Relaxed surfaces of Sn6SiO8 (F-43m)

Miller indices refer to the conventional cell with roughly a = 10.3 Å. A slab's termination, or an adsorbate's site, needn't be the most stable one. Unless it was free, the lattice is the bulk crystal's, which may come from another functional.

A (110) slab (24 O, 3 Si and 18 Sn atoms), relaxed in r2SCAN+rVV10 with the first 19 atoms held:
45
Lattice="7.2712 0 0 0 10.283 0 0 0 25.0785" pbc="T T F"
Sn 1.764 0 10.667
Sn 5.507 0 10.667
Sn 1.872 5.141 10.776
Sn 5.399 5.141 10.776
O 3.636 4.066 11.019
O 0 1.619 11.194
Si 0 2.571 12.539
Sn 3.636 2.647 12.539
O 1.346 3.522 12.539
O 5.926 3.522 12.539
O 2.115 6.217 12.539
O 5.156 6.217 12.539
Sn 3.636 7.636 12.539
O 0 1.619 13.885
O 3.636 4.066 14.06
Sn 1.872 5.141 14.303
Sn 5.399 5.141 14.303
Sn 1.764 0 14.411
Sn 5.507 0 14.411
Sn 1.88 9.797 7.268
Sn 5.391 9.797 7.268
O 3.636 7.225 7.435
O 0 8.93 7.504
O 1.46 0.95 8.816
O 5.811 0.95 8.816
Si 3.636 7.693 8.919
Sn 0 2.404 9.011
Sn 0 7.638 9.142
O 2.282 8.686 9.125
O 4.989 8.686 9.125
O 3.636 6.7 10.248
O 0 9.177 10.545
O 0 9.177 14.533
O 3.636 6.7 14.831
Sn 0 7.638 15.936
O 2.282 8.686 15.954
O 4.989 8.686 15.954
Sn 0 2.404 16.067
Si 3.636 7.693 16.159
O 1.46 0.95 16.263
O 5.811 0.95 16.263
O 3.636 7.225 17.644
O 0 8.93 17.575
Sn 1.88 9.797 17.81
Sn 5.391 9.797 17.81

A (210) slab (40 O, 5 Si and 30 Sn atoms), relaxed in r2SCAN+rVV10 with the first 27 atoms held:
75
Lattice="10.283 0 0 -5.1415 11.4967 0 0 0 26.0305" pbc="T T F"
O 1.075 0.481 11.009
O 6.761 6.771 11.141
O 4.066 6.041 11.385
O 8.664 0.724 11.739
Sn 5.141 10.381 11.797
Sn 2.647 4.599 11.866
Sn 7.636 4.599 11.866
Sn 0 10.313 11.934
O -1.619 8.473 11.992
O 4.066 3.156 12.346
O 6.761 2.426 12.59
O 1.075 8.716 12.722
Si 7.712 1.15 13.015
Sn 5.141 6.83 12.981
Sn 0 6.966 13.049
O 6.217 5.08 13.308
O 1.619 11.37 13.441
O -1.075 10.64 13.684
O 3.522 5.323 14.038
Sn 5.141 3.483 14.096
Sn 0 3.415 14.233
Sn -2.494 9.197 14.165
Sn 2.494 9.197 14.165
O 8.664 1.575 14.292
O -1.075 7.755 14.646
O 1.619 7.025 14.889
O 1.075 1.818 15.022
Sn 0.432 1.432 7.19
O 2.19 2.54 7.413
O 0.139 6.936 7.424
Sn 2.207 6.83 8.031
O -3.804 11.297 8.169
Sn 5.537 9.449 8.496
O 1.704 4.883 8.625
Sn -0.128 8.737 8.561
Si 2.53 3.465 8.682
O -0.678 1.714 9.065
O 4.058 3.829 9.132
Sn -0.417 5.743 9.122
O -1.726 7.685 9.418
Sn 8.063 0.381 9.596
Sn 5.195 5.731 9.577
Sn 2.659 0.314 9.717
O 1 7.322 9.726
O 4.179 10.248 9.881
O 2.058 2.539 9.959
O -3.565 9.327 10.325
O 6.268 4.156 10.417
Sn 5.171 2.412 10.668
Si -2.604 8.057 10.744
Sn 0.148 2.358 10.893
Sn -5.079 11.472 15.189
Si 2.531 5.742 15.283
Sn 0.012 11.432 15.287
O 1.089 9.676 15.624
O 1.53 4.535 15.752
O -1.056 3.648 16.074
O -1.531 9.977 16.229
Sn 7.807 2.133 16.261
Sn -0.061 8.124 16.426
Sn 2.641 2.023 16.63
O 3.479 6.147 16.579
O 9.175 0.71 16.832
O 4.845 9.058 16.912
O -3.686 11.447 16.89
Sn 6.508 7.948 17.278
Sn 0.254 4.402 17.505
Si -2.336 10.647 17.526
Sn 5.038 5.168 17.56
O 1.056 2.517 17.93
Sn 3.393 8.113 17.907
O 3.57 0.428 18.078
O -2.895 9.414 18.411
Sn 0.147 0.678 18.491
O 5.053 6.938 18.593

A (110) slab (40 O, 5 Si and 30 Sn atoms), relaxed in r2SCAN+rVV10 with the first 23 atoms held:
75
Lattice="7.2712 0 0 0 10.283 0 0 0 32.3497" pbc="T T F"
O 0 1.619 13.885
O 3.636 4.066 14.06
Sn 1.872 5.141 14.303
Sn 5.399 5.141 14.303
Sn 1.764 0 14.411
Sn 5.507 0 14.411
O 0 9.208 14.654
O 3.636 6.761 14.829
O 1.521 1.075 16.175
O 5.75 1.075 16.175
Sn 0 2.494 16.175
Si 3.636 7.712 16.175
Sn 0 7.789 16.175
O 2.29 8.664 16.175
O 4.981 8.664 16.175
O 3.636 6.761 17.52
O 0 9.208 17.696
Sn 1.764 0 17.939
Sn 5.507 0 17.939
Sn 1.872 5.141 18.047
Sn 5.399 5.141 18.047
O 3.636 4.066 18.29
O 0 1.619 18.465
Sn 1.729 9.634 7.391
Sn 5.542 9.634 7.391
O 3.636 8.483 7.946
O 0 8.609 8.128
O 1.505 0.756 8.941
O 5.766 0.756 8.941
Sn 0 2.264 8.956
Si 3.636 7.884 9.484
O 3.636 6.292 9.813
Sn 0 7.71 10.037
O 2.248 8.498 10.098
O 5.023 8.498 10.098
Sn 1.925 5.008 10.723
Sn 5.347 5.008 10.723
Sn 1.829 0.182 10.95
Sn 5.443 0.182 10.95
O 0 1.914 11.127
O 3.636 3.876 11.061
O 0 9.476 11.11
O 2.159 6.171 12.477
O 5.112 6.171 12.477
Si 0 2.666 12.604
Sn 3.636 2.56 12.668
O 1.358 3.564 12.694
O 5.913 3.564 12.694
Sn 3.636 7.607 12.739
Sn 3.636 7.607 19.611
Sn 3.636 2.56 19.682
Si 0 2.666 19.745
O 1.358 3.564 19.656
O 5.913 3.564 19.656
O 2.159 6.171 19.872
O 5.112 6.171 19.872
O 0 1.914 21.222
O 0 9.476 21.239
O 3.636 3.876 21.289
Sn 1.829 0.182 21.399
Sn 5.443 0.182 21.399
Sn 1.925 5.008 21.626
Sn 5.347 5.008 21.626
Sn 0 7.71 22.312
O 2.248 8.498 22.251
O 5.023 8.498 22.251
O 3.636 6.292 22.537
Si 3.636 7.884 22.866
O 1.505 0.756 23.408
O 5.766 0.756 23.408
Sn 0 2.264 23.393
O 0 8.609 24.222
O 3.636 8.483 24.404
Sn 1.729 9.634 24.958
Sn 5.542 9.634 24.958
